Relaxed point defects in WN4Ge2 (P63/mmc)

Each is one defect in a periodic cell, named by the atoms that it adds and removes. Nearby atoms may have rearranged, and its site needn't be the most stable one. Unless it was free, the lattice is the bulk crystal's, which may come from another functional.

N in place of one W atom (Ge36N73W17, charge +1), loosely relaxed in r2SCAN+rVV10:
126
Lattice="8.9891 0 0 4.4946 7.7848 0 0 0 20.1341" pbc="T T T"
N 1.498 0.85 1.35
N 9.004 3.491 1.276
N 7.515 6.043 1.286
N 4.496 0.873 1.351
N 7.512 0.89 1.385
N 3.003 3.45 1.361
N 5.996 3.465 1.356
N 4.504 6.061 1.381
N 10.542 6.09 1.423
Ge 7.508 4.327 1.936
Ge 10.495 4.332 1.924
Ge 8.99 6.921 1.921
Ge 2.987 1.717 1.968
Ge 5.992 1.736 1.96
Ge 9.018 1.77 1.96
Ge 4.496 4.325 1.957
Ge 6.027 6.906 1.976
Ge 12.038 6.964 1.993
N 2.923 1.664 3.839
N 5.972 1.703 3.827
N 9.001 1.924 3.786
N 4.455 4.304 3.835
N 7.479 4.278 3.821
N 10.45 4.322 3.807
N 6.096 6.763 3.801
N 8.925 6.882 3.798
N 11.899 6.852 3.919
W 4.441 2.552 5.03
W 7.499 2.552 5.03
W 10.378 2.623 5.03
W 11.912 5.074 5.03
W 6.043 5.176 5.028
W 8.953 5.173 5.03
W 7.432 7.681 5.03
W 10.342 7.716 5.029
N 12.437 7.708 5.029
N 11.903 6.852 6.138
N 2.924 1.665 6.22
N 5.972 1.704 6.233
N 4.455 4.303 6.224
N 7.479 4.279 6.239
N 9 1.924 6.276
N 10.45 4.322 6.253
N 6.096 6.768 6.255
N 8.925 6.882 6.261
Ge 2.987 1.718 8.092
Ge 5.992 1.738 8.1
Ge 9.017 1.773 8.104
Ge 4.496 4.326 8.101
Ge 7.507 4.329 8.123
Ge 10.495 4.334 8.136
Ge 6.026 6.908 8.08
Ge 8.99 6.923 8.138
Ge 12.038 6.967 8.065
N 10.542 6.093 8.637
N 1.497 0.851 8.71
N 4.496 0.874 8.71
N 7.511 0.892 8.676
N 3.003 3.451 8.698
N 5.996 3.467 8.704
N 4.504 6.063 8.675
N 9.004 3.495 8.787
N 7.514 6.045 8.771
N 3.006 1.733 11.406
N 6.003 1.733 11.403
N 8.999 1.733 11.404
N 4.504 4.329 11.403
N 7.499 4.327 11.412
N 10.5 4.332 11.403
N 6.002 6.922 11.408
N 9.003 6.922 11.402
N 11.996 6.924 11.405
Ge 1.508 0.868 12.012
Ge 4.505 0.868 12.011
Ge 7.502 0.869 12.014
Ge 3.007 3.463 12.013
Ge 6.001 3.462 12.014
Ge 9 3.464 12.009
Ge 4.505 6.058 12.014
Ge 7.502 6.058 12.01
Ge 10.5 6.06 12.018
N 1.518 0.876 13.883
N 4.515 0.875 13.882
N 7.511 0.876 13.883
N 3.016 3.47 13.883
N 6.011 3.47 13.884
N 9.01 3.47 13.882
N 4.514 6.065 13.884
N 7.512 6.066 13.882
N 10.508 6.066 13.885
W 0.023 0.013 15.095
W 3.019 0.012 15.095
W 6.016 0.014 15.095
W 1.521 2.608 15.095
W 4.517 2.607 15.095
W 7.514 2.608 15.095
W 3.02 5.202 15.095
W 6.016 5.203 15.095
W 9.012 5.202 15.095
N 1.518 0.875 16.307
N 4.515 0.875 16.308
N 7.511 0.876 16.306
N 3.016 3.471 16.308
N 6.012 3.47 16.306
N 9.01 3.471 16.308
N 4.515 6.065 16.307
N 7.512 6.066 16.308
N 10.508 6.066 16.305
Ge 1.51 0.867 18.178
Ge 4.507 0.867 18.179
Ge 7.504 0.868 18.176
Ge 3.009 3.462 18.177
Ge 6.003 3.461 18.176
Ge 9.002 3.463 18.18
Ge 4.507 6.057 18.177
Ge 7.503 6.057 18.181
Ge 10.502 6.059 18.172
N 3.008 1.732 18.784
N 6.006 1.732 18.787
N 9.001 1.732 18.784
N 4.506 4.327 18.788
N 7.501 4.325 18.779
N 10.501 4.331 18.787
N 6.004 6.922 18.784
N 9.005 6.921 18.788
N 11.998 6.923 18.785

N in place of one W atom (Ge36N73W17, charge -1), loosely relaxed in r2SCAN+rVV10:
126
Lattice="8.9891 0 0 4.4946 7.7848 0 0 0 20.1341" pbc="T T T"
N 4.49 0.856 1.341
N 3.004 3.45 1.344
N 5.982 3.458 1.347
N 7.508 6.025 1.252
N 10.475 6.039 1.277
N 4.482 6.06 1.344
N 1.5 0.834 1.374
N 7.488 0.849 1.383
N 8.991 3.389 1.409
Ge 7.494 4.317 1.943
Ge 10.487 4.321 1.933
Ge 8.983 6.897 1.942
Ge 2.997 1.721 1.978
Ge 5.983 1.727 1.971
Ge 8.995 1.66 2.024
Ge 4.49 4.336 1.984
Ge 6.015 6.872 1.975
Ge 11.961 6.893 2.016
N 2.955 1.732 3.832
N 5.941 1.753 3.826
N 7.497 4.339 3.805
N 4.479 4.403 3.842
N 10.481 4.382 3.794
N 6.158 6.796 3.786
N 8.966 6.923 3.808
N 11.854 6.9 3.827
N 8.957 1.822 3.933
W 5.95 0.001 5.031
N 9.443 0.915 5.033
W 4.451 2.637 5.031
W 7.387 2.669 5.033
W 10.483 2.738 5.033
W 6.053 5.227 5.033
W 8.986 5.21 5.032
W 11.915 5.279 5.031
W 7.461 7.745 5.032
N 8.957 1.825 6.132
N 2.956 1.732 6.231
N 5.941 1.753 6.236
N 4.478 4.403 6.221
N 11.856 6.901 6.234
N 7.497 4.339 6.258
N 10.482 4.383 6.269
N 6.158 6.795 6.277
N 8.967 6.923 6.255
Ge 8.995 1.663 8.041
Ge 11.961 6.894 8.044
Ge 2.997 1.722 8.084
Ge 5.983 1.727 8.092
Ge 4.491 4.337 8.078
Ge 7.494 4.317 8.121
Ge 10.487 4.322 8.129
Ge 6.015 6.872 8.088
Ge 8.983 6.898 8.121
N 1.5 0.834 8.688
N 7.488 0.849 8.679
N 4.49 0.857 8.722
N 8.992 3.391 8.657
N 3.004 3.451 8.718
N 5.982 3.459 8.716
N 4.482 6.061 8.718
N 7.508 6.026 8.811
N 10.476 6.041 8.783
N 2.992 1.714 11.415
N 5.99 1.714 11.415
N 8.986 1.713 11.416
N 4.491 4.309 11.418
N 7.49 4.305 11.417
N 10.482 4.306 11.414
N 5.989 6.905 11.418
N 8.986 6.907 11.422
N 11.983 6.905 11.419
Ge 1.495 0.849 12.015
Ge 7.488 0.849 12.015
Ge 4.492 0.851 12.015
Ge 2.993 3.444 12.013
Ge 5.99 3.444 12.014
Ge 8.986 3.441 12.019
Ge 4.491 6.04 12.012
Ge 7.488 6.038 12.008
Ge 10.484 6.039 12.01
N 1.505 0.858 13.885
N 4.5 0.859 13.885
N 7.497 0.859 13.885
N 3.002 3.453 13.883
N 5.999 3.453 13.884
N 8.995 3.453 13.886
N 4.5 6.048 13.884
N 7.497 6.047 13.882
N 10.493 6.047 13.883
W 1.507 2.59 15.099
W 4.503 2.591 15.099
W 7.498 2.59 15.099
W 3.004 5.185 15.099
W 6.001 5.186 15.099
W 8.997 5.186 15.099
W 4.503 7.78 15.099
W 7.499 7.779 15.099
W 10.495 7.779 15.099
N 1.505 0.858 16.313
N 4.501 0.859 16.313
N 7.497 0.859 16.313
N 3.002 3.453 16.314
N 5.999 3.453 16.314
N 8.995 3.453 16.311
N 4.5 6.048 16.314
N 7.497 6.047 16.315
N 10.493 6.047 16.315
Ge 1.495 0.849 18.183
Ge 7.488 0.849 18.183
Ge 4.492 0.851 18.183
Ge 2.993 3.444 18.185
Ge 5.99 3.444 18.184
Ge 8.986 3.441 18.178
Ge 4.491 6.04 18.185
Ge 7.488 6.038 18.19
Ge 10.485 6.039 18.188
N 2.993 1.714 18.783
N 5.99 1.714 18.783
N 8.987 1.714 18.78
N 4.492 4.31 18.78
N 7.49 4.305 18.781
N 10.482 4.306 18.783
N 5.989 6.905 18.78
N 8.987 6.907 18.775
N 11.983 6.906 18.779

N in place of one W atom (Ge36N73W17, charge -3), loosely relaxed in r2SCAN+rVV10:
126
Lattice="8.9891 0 0 4.4946 7.7848 0 0 0 20.1341" pbc="T T T"
N 8.982 3.492 1.204
N 1.483 0.86 1.339
N 4.479 0.876 1.334
N 7.472 0.864 1.32
N 2.996 3.464 1.349
N 5.979 3.474 1.345
N 7.478 6.07 1.264
N 10.477 6.075 1.276
N 4.481 6.076 1.36
Ge 8.969 1.76 1.931
Ge 7.501 4.345 1.928
Ge 10.465 4.345 1.914
Ge 8.974 6.916 1.944
Ge 2.975 1.729 1.981
Ge 5.984 1.736 1.964
Ge 4.485 4.348 1.993
Ge 5.991 6.919 2.023
Ge 11.966 6.932 2.026
N 8.92 2.012 3.714
N 2.951 1.689 3.83
N 5.963 1.719 3.816
N 7.491 4.335 3.796
N 10.468 4.348 3.78
N 4.47 4.361 3.845
N 6.142 6.795 3.826
N 8.96 6.91 3.81
N 11.851 6.87 3.827
W 4.464 2.596 5.031
W 7.452 2.612 4.987
W 10.433 2.649 4.996
W 6.046 5.178 5.047
W 8.982 5.184 5.024
W 11.919 5.227 5.023
W 7.456 7.718 5.047
W 10.454 7.749 5.027
N 0.57 0.733 5.401
N 2.973 1.726 6.232
N 5.982 1.721 6.223
N 9.022 1.749 6.21
N 4.469 4.348 6.226
N 7.517 4.278 6.246
N 10.468 4.329 6.248
N 11.856 6.857 6.241
N 6.168 6.708 6.312
N 8.972 6.897 6.265
Ge 11.965 6.885 8.039
Ge 2.999 1.711 8.072
Ge 5.991 1.713 8.069
Ge 8.999 1.687 8.113
Ge 4.486 4.316 8.075
Ge 7.496 4.31 8.103
Ge 10.484 4.314 8.103
Ge 6.007 6.86 8.114
Ge 8.987 6.885 8.122
N 1.511 0.822 8.719
N 4.496 0.849 8.724
N 7.486 0.835 8.704
N 2.995 3.438 8.727
N 5.985 3.444 8.714
N 8.99 3.42 8.728
N 4.476 6.038 8.736
N 7.508 6.014 8.823
N 10.48 6.026 8.792
N 2.991 1.72 11.423
N 5.989 1.72 11.423
N 8.985 1.719 11.424
N 4.491 4.314 11.425
N 7.487 4.311 11.427
N 10.482 4.312 11.426
N 5.988 6.911 11.424
N 8.986 6.913 11.427
N 11.982 6.912 11.427
Ge 1.494 0.855 12.026
Ge 4.491 0.857 12.024
Ge 7.486 0.856 12.026
Ge 2.992 3.45 12.023
Ge 5.988 3.449 12.025
Ge 8.985 3.448 12.028
Ge 4.49 6.045 12.022
Ge 7.488 6.044 12.016
Ge 10.483 6.045 12.018
N 1.503 0.867 13.89
N 4.5 0.867 13.889
N 7.497 0.868 13.89
N 3.001 3.461 13.888
N 5.998 3.46 13.889
N 8.994 3.459 13.892
N 4.5 6.056 13.888
N 7.496 6.056 13.886
N 10.492 6.055 13.886
W 0.01 0.004 15.099
W 3.007 0.004 15.098
W 6.003 0.004 15.098
W 1.508 2.6 15.101
W 4.504 2.6 15.097
W 7.502 2.6 15.101
W 3.006 5.195 15.097
W 6.004 5.195 15.097
W 8.999 5.194 15.1
N 1.504 0.867 16.309
N 4.5 0.868 16.308
N 7.496 0.867 16.31
N 3.003 3.462 16.306
N 5.996 3.462 16.307
N 8.995 3.462 16.314
N 4.5 6.056 16.307
N 7.496 6.058 16.309
N 10.493 6.057 16.308
Ge 1.495 0.862 18.176
Ge 4.49 0.863 18.174
Ge 7.487 0.862 18.178
Ge 2.994 3.457 18.172
Ge 5.987 3.457 18.172
Ge 8.986 3.458 18.186
Ge 4.491 6.052 18.175
Ge 7.486 6.053 18.179
Ge 10.485 6.053 18.177
N 2.992 1.728 18.771
N 5.988 1.728 18.771
N 8.986 1.724 18.772
N 4.491 4.322 18.772
N 7.482 4.322 18.765
N 10.488 4.322 18.768
N 5.987 6.918 18.768
N 8.986 6.919 18.766
N 11.983 6.917 18.767

N in place of one W atom (Ge36N73W17, charge -2, atomic moments summing to 0.9 μB), loosely relaxed in r2SCAN+rVV10:
126
Lattice="8.9891 0 0 4.4946 7.7848 0 0 0 20.1341" pbc="T T T"
N 7.508 6.025 1.247
N 4.489 0.856 1.339
N 3.002 3.449 1.339
N 5.985 3.457 1.341
N 10.476 6.039 1.272
N 4.484 6.058 1.34
N 1.499 0.836 1.365
N 7.488 0.849 1.377
N 8.991 3.39 1.407
Ge 7.494 4.319 1.949
Ge 10.487 4.323 1.938
Ge 8.984 6.896 1.943
Ge 2.994 1.72 1.981
Ge 5.984 1.727 1.972
Ge 8.994 1.66 2.029
Ge 4.491 4.334 1.981
Ge 6.015 6.875 1.98
Ge 11.964 6.894 2.022
N 2.952 1.73 3.831
N 5.939 1.753 3.824
N 7.489 4.345 3.807
N 4.477 4.387 3.834
N 10.487 4.389 3.795
N 6.151 6.816 3.785
N 8.972 6.925 3.807
N 11.869 6.91 3.825
N 8.954 1.827 3.931
W 5.958 0.005 5.032
N 9.445 0.924 5.031
W 4.449 2.63 5.031
W 7.386 2.672 5.031
W 10.481 2.741 5.031
W 6.029 5.228 5.031
W 8.987 5.215 5.031
W 11.937 5.275 5.031
W 7.461 7.738 5.031
N 8.954 1.827 6.133
N 2.952 1.73 6.232
N 5.94 1.753 6.239
N 4.478 4.387 6.228
N 11.869 6.91 6.238
N 7.489 4.345 6.255
N 10.487 4.389 6.268
N 6.151 6.816 6.278
N 8.972 6.925 6.256
Ge 8.995 1.66 8.035
Ge 11.964 6.894 8.04
Ge 2.995 1.721 8.083
Ge 5.984 1.727 8.091
Ge 4.491 4.334 8.082
Ge 7.494 4.319 8.114
Ge 10.487 4.323 8.125
Ge 6.015 6.875 8.083
Ge 8.985 6.896 8.12
N 1.499 0.837 8.698
N 7.488 0.849 8.686
N 4.49 0.857 8.724
N 3.003 3.449 8.724
N 8.991 3.391 8.657
N 5.985 3.458 8.722
N 4.485 6.059 8.722
N 7.509 6.026 8.816
N 10.477 6.04 8.791
N 2.992 1.713 11.42
N 5.99 1.713 11.419
N 8.986 1.712 11.421
N 4.491 4.308 11.422
N 7.49 4.304 11.422
N 10.481 4.305 11.419
N 5.988 6.904 11.422
N 8.986 6.906 11.427
N 11.982 6.904 11.423
Ge 1.495 0.848 12.021
Ge 4.491 0.85 12.022
Ge 7.487 0.848 12.021
Ge 2.993 3.443 12.019
Ge 5.989 3.443 12.02
Ge 8.986 3.44 12.026
Ge 4.491 6.039 12.019
Ge 7.488 6.037 12.014
Ge 10.484 6.038 12.015
N 1.504 0.857 13.888
N 4.5 0.858 13.889
N 7.495 0.857 13.888
N 3.001 3.452 13.887
N 5.998 3.452 13.887
N 8.995 3.451 13.89
N 4.5 6.047 13.887
N 7.496 6.045 13.885
N 10.493 6.045 13.886
W 1.508 2.589 15.099
W 4.504 2.591 15.099
W 7.5 2.589 15.099
W 3.006 5.185 15.099
W 6.002 5.185 15.099
W 8.998 5.186 15.099
W 4.504 7.78 15.099
W 7.5 7.778 15.099
W 10.497 7.779 15.099
N 1.504 0.857 16.309
N 4.5 0.858 16.309
N 7.495 0.857 16.31
N 3.001 3.452 16.311
N 5.998 3.452 16.31
N 8.995 3.452 16.308
N 4.5 6.047 16.31
N 7.496 6.045 16.312
N 10.493 6.045 16.312
Ge 1.495 0.848 18.176
Ge 4.491 0.85 18.176
Ge 7.488 0.848 18.177
Ge 2.993 3.443 18.179
Ge 5.99 3.443 18.178
Ge 8.986 3.44 18.171
Ge 4.491 6.039 18.179
Ge 7.488 6.037 18.184
Ge 10.484 6.038 18.182
N 2.992 1.713 18.778
N 5.99 1.713 18.779
N 8.986 1.713 18.776
N 4.491 4.308 18.776
N 7.49 4.304 18.776
N 10.482 4.305 18.779
N 5.989 6.904 18.775
N 8.986 6.906 18.771
N 11.983 6.905 18.775

N in place of one Ge atom (Ge35N73W18, charge +1), loosely relaxed in r2SCAN+rVV10:
126
Lattice="8.9891 0 0 4.4946 7.7848 0 0 0 20.1341" pbc="T T T"
N 8.991 3.626 1.099
N 2.971 3.487 1.327
N 6.019 3.482 1.333
N 4.495 6.029 1.344
N 7.453 6.167 1.34
N 10.52 6.167 1.338
N 4.49 0.949 1.374
N 1.172 0.987 1.646
N 7.808 0.968 1.654
Ge 7.559 4.358 1.848
Ge 10.419 4.36 1.85
Ge 4.495 4.297 1.921
Ge 8.986 6.983 1.925
Ge 2.89 1.785 1.954
Ge 6.091 1.778 1.954
Ge 5.94 6.944 1.972
Ge 12.035 6.936 1.976
N 8.985 1.476 2.279
N 8.984 1.612 3.707
N 2.992 1.685 3.813
N 5.978 1.685 3.813
N 4.485 4.273 3.804
N 7.493 4.29 3.771
N 10.469 4.29 3.772
N 11.982 6.849 3.839
N 5.978 6.858 3.838
N 8.981 6.884 3.807
W 1.478 2.538 4.967
W 4.483 2.54 5.009
W 7.483 2.543 4.97
W 2.975 5.121 5.004
W 5.988 5.123 5.002
W 8.977 5.132 4.987
W 4.48 7.697 5.018
W 7.48 7.731 5.019
W 10.474 7.731 5.021
N 2.977 1.682 6.213
N 5.996 1.682 6.214
N 8.98 1.674 6.171
N 4.485 4.265 6.217
N 7.489 4.263 6.199
N 10.47 4.26 6.199
N 5.987 6.853 6.231
N 8.98 6.862 6.218
N 11.969 6.851 6.233
Ge 2.994 1.688 8.085
Ge 5.995 1.687 8.087
Ge 8.989 1.685 8.054
Ge 4.495 4.28 8.092
Ge 7.491 4.279 8.076
Ge 10.486 4.279 8.075
Ge 5.993 6.872 8.103
Ge 8.989 6.873 8.092
Ge 11.985 6.871 8.104
N 1.492 0.825 8.68
N 4.494 0.822 8.684
N 7.497 0.824 8.682
N 2.993 3.418 8.689
N 5.995 3.417 8.69
N 8.989 3.409 8.672
N 4.495 6.007 8.706
N 7.494 6.004 8.695
N 10.484 6.004 8.696
N 2.994 1.733 11.423
N 5.991 1.733 11.423
N 8.987 1.734 11.426
N 4.492 4.326 11.427
N 7.49 4.327 11.427
N 10.485 4.327 11.427
N 5.991 6.922 11.425
N 8.987 6.922 11.425
N 11.983 6.922 11.425
Ge 1.496 0.868 12.032
Ge 4.493 0.868 12.031
Ge 7.489 0.868 12.032
Ge 2.994 3.462 12.034
Ge 5.991 3.462 12.034
Ge 8.987 3.463 12.036
Ge 4.493 6.057 12.032
Ge 7.489 6.057 12.034
Ge 10.485 6.057 12.035
N 1.505 0.883 13.903
N 4.501 0.882 13.903
N 7.498 0.883 13.903
N 3.002 3.477 13.906
N 6.001 3.477 13.905
N 8.996 3.479 13.909
N 4.501 6.071 13.904
N 7.498 6.07 13.906
N 10.494 6.07 13.906
W 3.007 0.021 15.114
W 6.002 0.022 15.113
W 8.999 0.02 15.113
W 4.505 2.615 15.115
W 7.504 2.618 15.119
W 10.495 2.618 15.119
W 6.002 5.211 15.118
W 8.999 5.209 15.122
W 11.996 5.21 15.118
N 1.507 0.883 16.318
N 4.501 0.886 16.329
N 7.496 0.882 16.318
N 3.006 3.474 16.326
N 5.998 3.476 16.326
N 8.996 3.482 16.343
N 4.502 6.076 16.33
N 7.495 6.077 16.326
N 10.496 6.078 16.326
Ge 1.488 0.884 18.184
Ge 4.49 0.88 18.205
Ge 7.493 0.884 18.184
Ge 2.993 3.473 18.2
Ge 5.988 3.473 18.2
Ge 8.985 3.482 18.243
Ge 4.491 6.073 18.206
Ge 7.483 6.077 18.199
Ge 10.487 6.077 18.198
N 2.985 1.74 18.817
N 5.996 1.739 18.815
N 8.985 1.74 18.789
N 4.491 4.339 18.802
N 7.473 4.351 18.797
N 10.497 4.352 18.795
N 5.987 6.947 18.811
N 8.985 6.935 18.804
N 11.983 6.946 18.809

N in place of one Ge atom (Ge35N73W18, charge -1), loosely relaxed in r2SCAN+rVV10:
126
Lattice="8.9891 0 0 4.4946 7.7848 0 0 0 20.1341" pbc="T T T"
N 1.81 0.696 0.917
N 4.642 0.839 1.33
N 3.017 3.43 1.317
N 5.983 3.471 1.344
N 7.582 5.943 1.342
N 4.532 6.066 1.323
N 10.563 6.006 1.368
N 8.943 3.114 1.65
N 7.757 1.08 1.655
Ge 2.999 1.644 1.815
Ge 6.068 6.976 1.819
Ge 4.484 4.339 1.928
Ge 9.044 6.888 1.917
Ge 6.062 1.76 1.992
Ge 7.507 4.25 1.992
Ge 10.483 4.199 1.953
Ge 12.081 6.987 1.952
N 8.846 1.801 2.274
N 2.94 1.736 3.744
N 8.839 1.808 3.732
N 5.949 6.96 3.744
N 5.915 1.77 3.841
N 4.434 4.353 3.799
N 7.411 4.357 3.841
N 10.437 4.353 3.81
N 8.949 6.936 3.797
N 11.925 6.939 3.81
W 2.934 0.025 4.979
W 5.928 0.024 5.022
W 8.926 0.037 4.97
W 4.414 2.618 5.007
W 7.403 2.635 5.036
W 10.415 2.613 4.968
W 5.924 5.232 5.005
W 8.925 5.216 5.021
W 11.922 5.217 5.011
N 2.92 1.75 6.201
N 5.91 1.756 6.245
N 8.927 1.759 6.196
N 10.428 4.341 6.221
N 4.43 4.358 6.226
N 7.421 4.372 6.244
N 8.924 6.95 6.226
N 5.929 6.965 6.201
N 11.935 6.953 6.223
Ge 2.947 1.762 8.065
Ge 5.941 1.765 8.101
Ge 8.942 1.765 8.062
Ge 4.448 4.359 8.085
Ge 7.441 4.363 8.101
Ge 10.442 4.355 8.08
Ge 5.946 6.957 8.065
Ge 8.94 6.955 8.086
Ge 11.943 6.955 8.082
N 1.449 0.901 8.689
N 4.439 0.899 8.709
N 7.449 0.901 8.7
N 2.951 3.488 8.699
N 5.944 3.495 8.72
N 8.943 3.489 8.7
N 4.454 6.091 8.701
N 7.439 6.096 8.71
N 10.443 6.087 8.699
N 3.005 1.72 11.43
N 6.003 1.72 11.429
N 9.003 1.719 11.43
N 4.504 4.317 11.428
N 7.503 4.317 11.429
N 10.498 4.315 11.424
N 6.004 6.913 11.431
N 8.999 6.911 11.426
N 11.997 6.911 11.424
Ge 1.51 0.855 12.043
Ge 4.504 0.855 12.036
Ge 7.504 0.855 12.034
Ge 3.007 3.45 12.034
Ge 9.002 3.45 12.034
Ge 6.003 3.451 12.031
Ge 4.506 6.047 12.034
Ge 7.502 6.047 12.037
Ge 10.498 6.046 12.028
N 1.532 0.857 13.913
N 4.521 0.858 13.903
N 7.526 0.859 13.9
N 3.025 3.449 13.901
N 9.022 3.449 13.9
N 6.023 3.454 13.899
N 10.517 6.049 13.894
N 4.527 6.052 13.901
N 7.52 6.051 13.903
W 1.533 2.582 15.126
W 4.53 2.59 15.116
W 7.524 2.59 15.113
W 3.028 5.186 15.108
W 6.026 5.184 15.116
W 9.025 5.185 15.111
W 4.536 7.782 15.127
W 7.521 7.781 15.131
W 10.522 7.779 15.111
N 4.538 0.856 16.329
N 7.522 0.857 16.322
N 3.029 3.462 16.323
N 6.028 3.451 16.334
N 9.022 3.454 16.322
N 4.518 6.043 16.323
N 7.53 6.038 16.329
N 10.523 6.046 16.329
N 1.535 0.855 16.377
Ge 4.541 0.846 18.199
Ge 7.534 0.847 18.184
Ge 3.03 3.447 18.189
Ge 6.029 3.438 18.211
Ge 9.025 3.428 18.184
Ge 4.52 6.03 18.19
Ge 7.529 6.022 18.198
Ge 10.518 6.035 18.204
Ge 1.546 0.836 18.323
N 3.065 1.732 18.774
N 6.041 1.705 18.802
N 9.012 1.715 18.796
N 4.526 4.305 18.792
N 7.536 4.293 18.802
N 10.513 4.301 18.8
N 6.024 6.856 18.774
N 9.02 6.9 18.794
N 12.016 6.907 18.802

N in place of one Ge atom (Ge35N73W18, charge -3), loosely relaxed in r2SCAN+rVV10:
126
Lattice="8.9891 0 0 4.4946 7.7848 0 0 0 20.1341" pbc="T T T"
N 1.928 0.781 0.938
N 8.941 3.582 1.119
N 4.673 0.908 1.389
N 3.012 3.524 1.356
N 5.998 3.495 1.38
N 4.452 6.116 1.371
N 10.462 6.072 1.382
N 7.354 6.157 1.505
N 7.77 0.928 1.724
Ge 3.095 1.779 1.869
Ge 10.378 4.259 1.879
Ge 7.548 4.366 1.887
Ge 8.938 6.941 1.935
Ge 6.164 1.787 2.017
Ge 4.512 4.388 1.951
Ge 11.932 6.923 2.026
Ge 5.819 7.195 2.012
N 8.986 1.185 2.471
N 8.858 1.51 3.835
N 2.92 1.646 3.763
N 10.419 4.247 3.801
N 4.445 4.28 3.831
N 7.445 4.253 3.818
N 8.945 6.871 3.837
N 5.936 1.678 3.868
N 11.926 6.823 3.897
N 5.901 6.897 3.884
W 4.427 2.53 5.028
W 7.429 2.523 5.042
W 10.405 2.504 4.999
W 5.946 5.125 5.04
W 8.929 5.115 5.024
W 7.431 7.717 5.041
W 11.912 5.099 5.052
W 10.421 7.71 5.069
W 13.406 7.678 5.14
N 2.928 1.667 6.233
N 10.413 4.231 6.242
N 5.923 1.672 6.27
N 8.928 1.664 6.267
N 4.442 4.251 6.257
N 7.442 4.259 6.257
N 5.966 6.84 6.295
N 8.925 6.845 6.265
N 11.889 6.813 6.307
Ge 2.951 1.679 8.087
Ge 5.948 1.681 8.118
Ge 8.945 1.679 8.118
Ge 4.454 4.272 8.108
Ge 7.451 4.275 8.11
Ge 10.439 4.269 8.096
Ge 5.957 6.862 8.142
Ge 8.945 6.863 8.117
Ge 11.936 6.859 8.15
N 1.46 0.818 8.737
N 4.445 0.814 8.726
N 7.446 0.814 8.741
N 2.951 3.407 8.718
N 5.952 3.412 8.739
N 8.946 3.409 8.74
N 4.454 5.996 8.751
N 7.457 5.996 8.76
N 10.434 5.989 8.754
N 3.016 1.746 11.361
N 6.005 1.741 11.379
N 8.994 1.747 11.364
N 4.506 4.334 11.381
N 7.505 4.335 11.386
N 10.498 4.334 11.389
N 6.005 6.923 11.361
N 9 6.932 11.385
N 11.997 6.932 11.384
Ge 1.511 0.877 11.952
Ge 4.506 0.878 11.997
Ge 7.504 0.879 11.999
Ge 3.009 3.469 11.999
Ge 6.005 3.471 11.994
Ge 9.001 3.47 12.006
Ge 4.509 6.065 11.994
Ge 7.502 6.066 11.999
Ge 10.498 6.065 11.997
N 1.528 0.9 13.802
N 4.529 6.089 13.848
N 4.524 0.899 13.851
N 7.526 0.903 13.852
N 3.023 3.49 13.851
N 6.025 3.492 13.851
N 9.017 3.489 13.861
N 7.517 6.087 13.854
N 10.514 6.088 13.853
W 6.029 0.033 15.067
W 0.066 0.055 15.059
W 2.998 0.058 15.062
W 1.529 2.593 15.07
W 4.528 2.631 15.063
W 7.528 2.634 15.075
W 3.026 5.233 15.063
W 6.025 5.227 15.067
W 9.025 5.226 15.079
N 1.531 0.898 16.231
N 4.52 0.902 16.274
N 7.542 0.9 16.274
N 3.026 3.493 16.263
N 6.021 3.494 16.28
N 9.027 3.484 16.306
N 4.529 6.103 16.273
N 7.515 6.105 16.276
N 10.522 6.097 16.288
Ge 4.514 0.909 18.137
Ge 7.572 0.905 18.134
Ge 3.019 3.492 18.116
Ge 4.531 6.121 18.136
Ge 7.497 6.124 18.14
Ge 6.023 3.499 18.161
Ge 9.034 3.476 18.203
Ge 10.511 6.101 18.166
N 3.062 1.801 18.733
N 6.045 1.754 18.721
N 4.516 4.376 18.712
N 7.517 4.381 18.711
N 10.534 4.37 18.739
N 9.031 1.758 18.779
N 6.01 6.95 18.752
N 9.006 6.967 18.751
N 12.014 6.967 18.752
Ge 1.574 0.909 19.325
